Relaxed structures: amorphous Al56K26Si18 oxide

A learned potential made each cell by melting and quenching, and DFT then relaxed it at 0 K.

A cell of the glass, with its volume free (Al25K11O59Si8), relaxed in r2SCAN+rVV10:
103
Lattice="11.6389 0 0 0 11.6389 0 0 0 11.6389" pbc="T T T"
O 7.681 4.194 0.027
Al 0.458 4.614 0.223
O 6.839 1.707 0.257
Al 11.357 1.868 0.517
Si 6.423 3.278 0.486
Al 8.447 1.442 0.812
O 10.341 4.467 0.822
O 0.05 0.24 1.157
O 8.969 11.498 1.198
K 7.735 6.787 1.309
O 6.552 9.789 1.286
K 3.977 5.247 1.468
O 1.367 5.11 1.632
O 6.143 3.618 2.059
Al 7.875 10.43 2.102
Al 10.444 11.052 2.098
O 8.681 2.342 2.303
O 11.341 2.443 2.275
O 2.485 0.995 2.382
Al 10.018 3.698 2.433
O 9.521 9.577 2.518
K 4.26 10.061 2.678
Al 0.753 1.131 2.858
Al 7.365 3.181 3.238
Si 0.949 5.418 3.164
O 11.022 4.89 3.379
O 8.622 4.405 3.451
O 1.179 6.997 3.486
O 9.169 7.028 3.566
O 7.535 11.186 3.63
O 11.323 11.517 3.61
Si 3.123 1.493 3.799
Al 9.661 8.581 3.976
O 3.979 2.845 4.081
O 1.858 4.624 4.236
O 5.948 8.805 4.174
O 4.217 0.462 4.432
Al 9.597 5.582 4.368
O 1.57 1.787 4.472
O 11.257 8.963 4.628
O 6.736 2.473 4.695
Al 7.094 9.965 4.728
Al 0.632 7.574 5.042
Al 5.158 1.869 5.1
Al 11.57 10.631 5.151
K 9.281 1.73 5.31
K 4.366 5.104 5.298
O 8.613 9.124 5.271
Al 1.496 3.359 5.371
O 11.144 6.316 5.483
Al 5.33 8.566 5.789
O 3.802 9.295 5.839
O 1.501 10.615 5.846
O 9.296 4.868 6.032
O 11.574 3.644 6.114
O 10.359 11.213 6.213
O 5.616 7.004 6.433
O 1.618 8.021 6.404
Si 10.845 5.058 6.505
Si 2.398 9.46 6.544
O 6.564 9.841 6.485
O 2.631 3.481 6.674
O 4.773 1.937 6.821
Al 8.09 9.038 6.934
Si 3.421 2.42 7.632
K 7.83 3.493 7.83
Si 10.04 11.32 7.809
O 11.312 5.553 7.939
O 7.763 7.695 8.033
O 9.078 0.923 8.067
O 2.37 1.243 8.064
Al 6.155 6.794 8.07
O 9.19 9.833 8.126
O 2.571 9.953 8.122
K 2.162 6.149 8.371
O 11.481 11.36 8.577
K 11.527 2.64 8.727
O 6.039 5.164 8.701
Al 1.592 11.432 8.673
K 6.56 11.598 8.788
O 3.863 3.234 8.955
O 5.015 7.737 9.003
Al 8.709 8.477 9.383
Al 10.67 5.902 9.532
O 9.643 4.486 9.642
Al 4.815 4.464 9.739
O 10.016 7.485 9.838
Al 3.322 9.89 9.902
O 2.122 11.088 10.299
O 3.846 5.784 10.401
Si 4.298 7.341 10.406
O 2.944 8.265 10.464
O 7.629 9.161 10.485
O 4.919 10.296 10.455
O 0.419 5.765 10.588
Al 9.291 3.866 11.17
K 0.472 8.465 11.203
K 3.275 1.57 11.298
O 0.79 2.942 11.348
O 5.134 3.63 11.256
Al 6.11 9.3 11.313
O 9.727 2.105 11.418
O 5.311 7.697 11.632

A cell of the glass, with its volume free (Al24K12O58Si8), relaxed in r2SCAN+rVV10:
102
Lattice="11.6773 0 0 0 11.6773 0 0 0 11.6773" pbc="T T T"
O 1.027 7.067 0.103
K 3.336 5.489 0.406
O 1.413 9.764 0.391
K 4.222 10.096 0.641
Si 11.302 6.664 0.79
O 6.175 0.793 0.94
Al 0.49 11.139 1
Al 4.728 1.813 1.148
O 7.496 3.247 1.149
O 3.353 0.823 1.327
O 10.485 10.663 1.339
K 7.825 5.878 1.532
Al 9.689 9.127 1.467
O 11.384 5.446 1.868
O 10.871 7.862 1.873
O 8.191 8.935 2.267
O 0.832 0.405 2.396
O 5.112 2.588 2.734
Al 6.912 2.816 2.715
Al 2.515 0.369 2.787
K 6.413 10.83 2.98
K 0.307 3.102 3.226
O 3.145 4.768 3.295
Al 11.234 6.566 3.306
O 3.046 10.468 3.314
O 7.638 1.538 3.696
Al 3.818 3.217 3.749
O 7.022 4.293 3.684
O 9.364 6.86 3.733
O 1.159 7.077 3.756
O 2.703 1.759 3.928
Al 8.31 8.317 3.872
Al 2.557 6.167 4.212
K 10.429 0.122 4.294
O 3.706 7.569 4.472
O 6.8 7.886 4.553
Al 3.064 9.317 4.59
O 11.052 5.406 4.745
O 9.346 9.415 4.788
Al 9.448 5.948 5.212
O 5.955 0.355 5.309
Si 7.314 1.31 5.291
Si 6.989 4.27 5.287
Al 5.278 7.985 5.304
O 4.761 9.713 5.286
O 3.982 3.077 5.509
Al 2.806 1.623 5.741
O 2.088 5.233 5.767
O 5.778 5.228 5.817
O 6.816 2.773 5.9
O 8.392 4.809 5.876
O 2.084 9.52 5.994
O 8.526 0.746 6.129
O 1.137 0.764 6.077
Al 0.35 4.901 6.13
Al 10.165 8.797 6.112
O 11.531 3.246 6.157
Si 5.042 11.046 6.242
O 3.557 0.138 6.408
O 9.659 7.171 6.491
Al 3.161 4.107 6.668
Al 1.802 10.975 6.865
O 5.044 7.422 6.953
O 11.276 9.561 7.108
Al 0.597 2.09 7.187
O 2.295 2.686 7.258
Si 5.347 5.867 7.256
K 9.101 2.882 7.61
O 0.021 5.757 7.596
O 5.609 10.686 7.65
O 4.032 5.09 7.782
K 2.306 7.414 7.764
Al 10.205 6.437 8.06
O 6.52 5.732 8.316
K 8.006 11.153 8.347
O 11.408 1.753 8.647
O 1.475 11.222 8.564
O 9.061 5.381 8.838
Al 11.296 9.292 8.829
O 10.125 7.938 8.992
K 4.408 0.902 9.193
K 5.463 8.729 9.391
Al 0.168 0.289 9.464
Si 7.607 5.711 9.498
O 10.507 10.723 9.489
O 0.952 8.644 9.69
O 7.649 7.189 10.184
O 6.915 1.845 10.299
Al 9.269 7.709 10.509
O 6.227 10.897 10.523
O 7.195 4.645 10.596
O 3.269 8.116 10.932
Si 1.724 8.462 11.113
Si 6.971 0.445 11.2
O 11.604 0.377 11.23
K 9.725 2.805 11.191
Al 9.977 10.944 11.237
Al 6.537 3.229 11.334
O 8.59 0.271 11.365
O 10.075 6.464 11.443
O 9.416 9.181 11.384
O 4.82 3.119 11.671

A cell of the glass, with its volume free (Al25K11O59Si8), relaxed in r2SCAN+rVV10:
103
Lattice="11.4546 0 0 0 11.4546 0 0 0 11.4546" pbc="T T T"
O 8.423 3.18 0.008
O 0.634 10.025 0.22
Al 1.969 4.728 0.251
O 3.639 5.416 0.419
O 5.854 3.86 0.568
Al 2.652 1.54 0.749
O 10.53 7.675 0.663
O 7.559 7.98 0.663
O 5.911 10.212 0.849
O 4.271 1.04 0.896
O 2.221 3.158 0.873
O 1.798 7.803 0.92
Si 2.058 9.377 0.912
Si 7.242 3.16 1.131
Si 4.896 4.989 1.32
Al 5.888 8.133 1.307
O 0.722 5.303 1.365
Al 5.722 0.384 1.524
Al 9.033 8.18 1.544
O 1.173 0.802 1.556
O 6.949 1.646 1.633
O 5.984 6.241 1.607
K 10.777 3.118 1.734
Al 0.438 6.964 1.66
O 7.826 4.068 2.339
O 2.301 9.962 2.384
Al 7.404 5.727 2.723
O 8.853 6.734 2.652
O 8.923 9.498 2.684
O 4.508 4.465 2.808
O 5.449 8.525 2.932
Al 1.639 0.005 3.072
O 0.048 7.386 3.284
O 5.596 11.346 3.284
K 2.124 3.886 3.538
O 2.893 1.004 3.773
Si 5.672 9.771 3.885
Al 10.031 6.869 4.05
K 8.08 1.835 4.238
O 6.656 5.697 4.251
Si 8.728 9.535 4.286
Al 5.316 4.632 4.358
O 0.662 11.101 4.446
Al 4.255 0.28 4.475
K 2.009 8.5 4.639
O 7.097 9.64 4.671
O 4.443 9.978 4.937
O 5.828 3.059 4.953
O 10.234 5.446 4.977
O 9.278 8.182 4.991
O 9.363 10.836 5.001
O 4.154 5.203 5.555
Al 10.952 11.04 5.682
O 4.649 0.974 6.01
K 6.363 7.375 5.961
Si 5.488 2.314 6.334
Al 9.629 4.987 6.504
O 9.29 3.213 6.563
O 10.797 1.002 6.79
K 2.208 0.906 6.881
O 6.853 1.774 7.043
O 0.032 9.889 6.978
Si 4.172 4.872 7.149
O 8.229 5.82 7.079
O 4.568 3.25 7.322
K 6.188 10.673 7.353
Al 10.825 2.771 7.493
O 10.968 4.701 7.732
K 9.401 8.118 7.664
Al 8.108 2.706 7.797
O 2.706 5.147 7.761
O 5.367 5.714 7.889
O 1.026 2.751 8.021
Al 10.081 0.324 8.271
O 8.795 10.664 8.265
Al 7.086 5.448 8.364
Al 1.232 4.441 8.451
Si 0.591 9.857 8.505
O 2.183 10.097 8.582
O 9.526 1.999 8.802
O 7.369 3.814 8.84
O 0.101 8.536 9.333
O 11.377 11.161 9.312
O 7.598 6.592 9.564
O 4.638 11.036 9.558
O 6.776 9.426 9.711
K 3.057 7.097 9.819
K 5.371 2.23 9.922
Al 8.167 10.494 9.914
Al 2.967 10.92 9.923
O 1.291 4.944 10.107
O 7.715 0.642 10.371
K 9.902 5.318 10.415
Al 6.944 7.837 10.468
O 2.059 0.789 10.628
Al 8.986 1.766 10.631
Al 5.236 9.854 10.721
Al 10.865 8.94 10.914
O 9.31 9.625 10.889
O 5.242 8.031 11.076
Al 0.434 0.36 11.308
O 10.476 1.309 11.334
O 3.204 9.747 11.256

A cell of the glass, with its volume free (Al24K12O58Si8), relaxed in r2SCAN+rVV10:
102
Lattice="11.2689 0 0 0 11.2689 0 0 0 11.2689" pbc="T T T"
O 1.786 5.027 0.109
O 4.687 10.267 0.071
O 10.573 0.652 0.33
Al 0.868 6.432 0.314
O 10.443 5.93 0.544
Al 4.755 6.975 0.48
O 8.252 7.403 0.534
Al 2.856 1.98 0.655
Al 0.783 11.03 0.774
K 6.278 1.593 1.015
Al 9.222 8.71 1.154
O 6.313 4.381 1.279
K 11.04 3.496 1.503
O 5.664 8.04 1.505
Al 9.566 0.51 1.698
O 1.761 1.009 1.679
O 3.917 2.876 1.706
O 4.024 5.873 1.71
Al 4.963 9.583 1.698
O 3.167 9.363 1.804
O 8.599 10.262 1.848
O 1.393 6.922 1.939
O 0.488 9.918 2.123
Al 4.772 4.314 2.181
O 8.552 1.826 2.267
O 9.974 8.042 2.612
O 5.812 10.736 2.662
K 7.473 6.293 2.853
Al 2.848 6.47 2.861
Al 0.013 6.934 3.083
Al 2.044 9.384 3.173
Al 7.367 10.265 3.226
O 10.549 0.656 3.25
Al 1.09 1.027 3.383
Al 10.755 9.415 3.536
O 10.961 5.35 3.626
Al 9.062 1.482 3.928
O 1.005 2.664 3.933
O 5.093 4.495 3.894
O 3.409 7.838 3.922
O 2.408 5.147 3.96
O 0.819 8.276 4.037
O 7.559 8.733 3.961
K 4.351 1.2 4.065
O 1.961 10.915 4.055
O 8.03 0.117 4.44
Al 0.839 4.32 4.478
Al 3.777 4.742 5.031
O 10.141 9.778 5.065
O 9.132 2.504 5.306
Si 4.099 7.742 5.431
Si 7.317 8.025 5.411
O 7.965 6.589 5.531
O 5.69 7.938 5.506
K 6.999 4.307 5.784
Al 8.738 10.407 5.81
O 3.63 3.231 5.864
O 3.849 6.231 6.021
O 0.651 4.576 6.184
O 3.208 0.594 6.441
O 3.563 8.967 6.364
K 1.06 10.04 6.419
K 10.265 6.899 6.636
O 7.846 9.086 6.554
O 5.815 11.225 6.647
Si 9.085 1.958 6.846
O 9.247 0.343 6.988
Si 3.267 2.116 6.969
Al 4.234 10.527 6.984
O 7.593 2.283 7.456
Al 0.527 3.548 7.546
O 1.861 2.391 7.693
O 10.255 2.661 7.723
Al 6.251 1.18 7.784
O 4.663 2.179 7.979
K 2.412 6.636 8.391
O 10.898 9.085 8.401
K 5.512 7.888 8.6
O 4.079 10.327 8.709
K 0.497 0.489 9.002
O 0.731 4.44 9.046
K 8.333 9.976 9.025
O 6.398 0.577 9.438
O 3.365 4.148 9.513
Al 4.575 2.933 9.601
O 9.611 7.045 9.556
Si 10.764 8.299 9.762
Al 4.801 0.02 9.946
K 8.792 2.513 9.974
O 6.156 3.499 10.071
Si 1.858 4.019 10.133
O 0.843 7.578 10.297
O 4.069 1.536 10.61
O 5.754 6.098 10.592
O 8.19 4.999 10.715
O 3.584 7.775 10.73
O 1.618 2.562 10.806
O 1.787 10.419 10.794
Si 6.564 4.773 10.99
Si 9.121 6.333 10.956
O 10.129 9.177 11.004
Al 3.071 9.358 11.207

A cell of the glass, with its volume free (Al25K11O59Si8), relaxed in r2SCAN+rVV10:
103
Lattice="11.8669 0 0 0 11.8669 0 0 0 11.8669" pbc="T T T"
Al 6.652 7.251 0.017
Al 7.968 4.441 0.146
O 9.251 10.707 0.105
Al 8.597 0.422 0.168
O 11.82 2.809 0.233
O 8.248 6.26 0.243
O 2.225 10.246 0.213
Al 1.752 3.255 0.262
Si 9.833 6.791 0.371
K 3.6 5.894 0.469
K 4.89 1.643 0.943
Al 10.914 4.121 0.908
O 6.739 3.629 1.028
O 3.946 8.668 1.238
K 11.539 9.777 1.256
O 9.243 3.873 1.351
O 8.486 1.126 1.725
O 6.143 7.141 1.679
O 2.187 3.145 1.941
O 10.322 7.036 1.933
Al 7.914 2.715 2.051
O 0.047 4.943 2.155
Al 5.036 8.239 2.469
Si 11.467 6.34 2.923
Al 1.369 4.007 3.167
K 5.148 4.562 3.214
O 0.877 7.256 3.229
O 7.027 2.607 3.517
O 5.806 9.258 3.676
K 8.034 6.92 3.821
O 3.992 7.46 3.778
O 2.523 5.075 3.881
K 7.483 11.694 4.059
Al 2.373 6.776 4.17
O 10.669 5.878 4.268
O 0.183 3.591 4.379
O 9.353 3.599 4.673
Al 7.685 3.166 5.011
Si 10.742 4.325 4.988
Al 4.983 8.44 4.991
O 6.716 4.561 5.429
O 6.163 7.444 5.849
O 2.093 7.033 5.864
O 7.494 1.848 6.141
O 3.999 9.123 6.216
O 10.918 4.655 6.565
Al 6.621 5.801 6.593
K 2.069 4.431 6.661
K 11.352 7.257 6.688
O 8.31 9.406 6.661
Al 2.895 8.056 6.997
O 0.382 2.396 7.1
O 8.074 6.596 7.179
Al 7.255 8.141 7.161
Al 8.464 1.339 7.441
O 9.237 11.708 7.444
O 10.892 9.681 7.489
K 5.381 2.937 7.599
O 1.15 11.688 7.565
Si 9.346 10.133 7.71
Al 11.049 3.426 7.827
O 5.527 5.479 7.896
K 3.843 11.09 7.856
O 1.712 8.901 8.024
Si 1.107 1.352 8.093
O 9.511 2.607 8.114
Al 0.511 10.21 8.236
O 2.655 1.934 8.292
O 3.439 7.177 8.51
O 6.121 8.262 8.558
O 7.509 1.508 8.999
Al 5.13 6.762 8.995
K 9.366 6.107 9.176
O 8.903 9.625 9.191
O 6.34 10.986 9.177
O 11.291 4.183 9.349
O 0.557 6.695 9.339
Al 1.931 7.721 9.41
O 0.258 1.453 9.477
O 5.011 1.345 9.69
Si 6.414 0.578 9.847
Al 8.828 2.543 9.753
Al 3.28 1.52 9.895
Al 6.067 9.431 9.912
O 0.522 10.167 9.991
O 2.594 11.817 10.116
Al 0.29 5.305 10.315
O 8.281 4.013 10.399
O 5.596 6.568 10.685
O 4.507 9.562 10.659
O 9.634 1.475 10.926
Al 8.904 9.428 10.9
Al 11.418 1.437 11.038
O 2.5 7.911 11.025
Si 1.415 11.125 10.953
O 7.218 8.79 11.158
O 2.992 2.482 11.257
O 6.967 0.548 11.354
O 1.509 4.83 11.419
O 9.966 8.105 11.386
O 10.747 5.559 11.652
Si 3.347 9.117 11.696
O 0.392 0.15 11.843

A cell of the glass, with its volume free (Al25K11O57Si7), relaxed in r2SCAN+rVV10:
100
Lattice="11.2493 0 0 0 11.2493 0 0 0 11.2493" pbc="T T T"
O 9.114 9.055 0.046
O 7.638 11.244 0.053
O 4.917 9.859 0.199
Al 6.63 1.515 0.27
Al 6.197 4.917 0.354
O 5.136 6.277 0.445
Si 10.511 8.305 0.545
Al 1.931 9.649 0.606
K 2.181 3.071 0.682
Al 4.162 0.073 0.793
O 2.742 8.018 0.882
O 5.714 3.314 0.984
O 10.248 4.17 1.022
O 0.25 9.438 1.132
O 1.241 5.786 1.236
Al 8.627 3.647 1.298
O 7.642 5.103 1.377
O 2.665 10.93 1.548
K 9.91 0.282 1.643
O 5.466 0.949 1.62
O 10.039 7.128 1.56
K 7.101 7.932 1.753
Al 10.779 5.555 1.875
Al 2.428 6.834 2.183
Al 5.2 2.548 2.45
O 8.607 2.511 2.708
O 3.598 2.868 3.033
O 3.842 6.292 3.011
O 10.908 5.086 3.558
O 1.305 7.143 3.603
O 3.367 8.928 3.781
O 6.25 2.603 3.869
K 3.377 0.162 4.041
K 6.89 5.278 3.978
Si 7.817 2.284 4.112
Al 4.371 7.531 4.125
O 8.294 9.439 4.097
O 10.481 11.193 4.239
O 6.04 7.712 4.376
Si 0.696 5.865 4.478
Al 3.124 3.443 4.583
O 7.956 0.732 4.655
K 11.027 2.654 4.703
Si 8.986 10.724 4.739
Al 2.089 8.323 4.768
O 1.956 4.855 4.868
Al 7.469 8.259 5.185
O 8.491 3.197 5.277
O 8.493 6.859 5.396
O 2.445 2.172 5.507
O 4.31 4.374 5.574
O 3.25 7.214 5.637
O 1.023 9.265 5.639
O 0.154 6.508 5.829
Al 0.038 10.63 5.776
Al 3.047 5.604 6.26
O 9.54 10.386 6.299
Al 9.779 6.661 6.505
O 6.762 4.703 6.733
O 7.282 9.068 6.745
O 0.708 0.41 6.92
Al 8.363 3.916 6.876
Si 5.25 4.217 6.968
Al 1.757 1.775 7.065
K 6.522 0.512 7.333
O 9.783 5.002 7.268
O 0.549 2.972 7.477
O 1.89 5.334 7.592
Al 8.801 9.323 7.558
O 5.078 2.812 7.672
O 4.363 5.438 7.706
O 9.705 7.857 7.776
Al 0.25 4.575 7.957
O 8.276 2.815 8.209
K 6.456 6.948 8.204
K 1.222 8.353 8.228
O 2.955 1.287 8.282
K 10.336 1.329 8.921
Al 3.078 5.08 8.926
O 4.69 10.498 8.859
O 8.84 10.384 8.981
Al 4.306 2.247 9.271
Al 3.121 11.183 9.393
Al 7.314 3.11 9.611
O 4.516 8.024 9.598
O 0.259 4.948 9.652
O 3.447 3.669 9.764
O 6.027 1.888 9.863
O 6.774 4.724 9.926
O 6.859 9.081 9.913
Si 5.239 9.417 9.927
K 9.086 6.013 10.037
O 2.634 6.286 10.11
O 2.03 10.072 10.133
Si 8.122 10.017 10.39
O 3.713 1.07 10.648
O 0.022 7.554 10.566
Al 0.99 6.1 10.707
Al 3.893 7.202 10.987
O 8.098 2.589 11.2
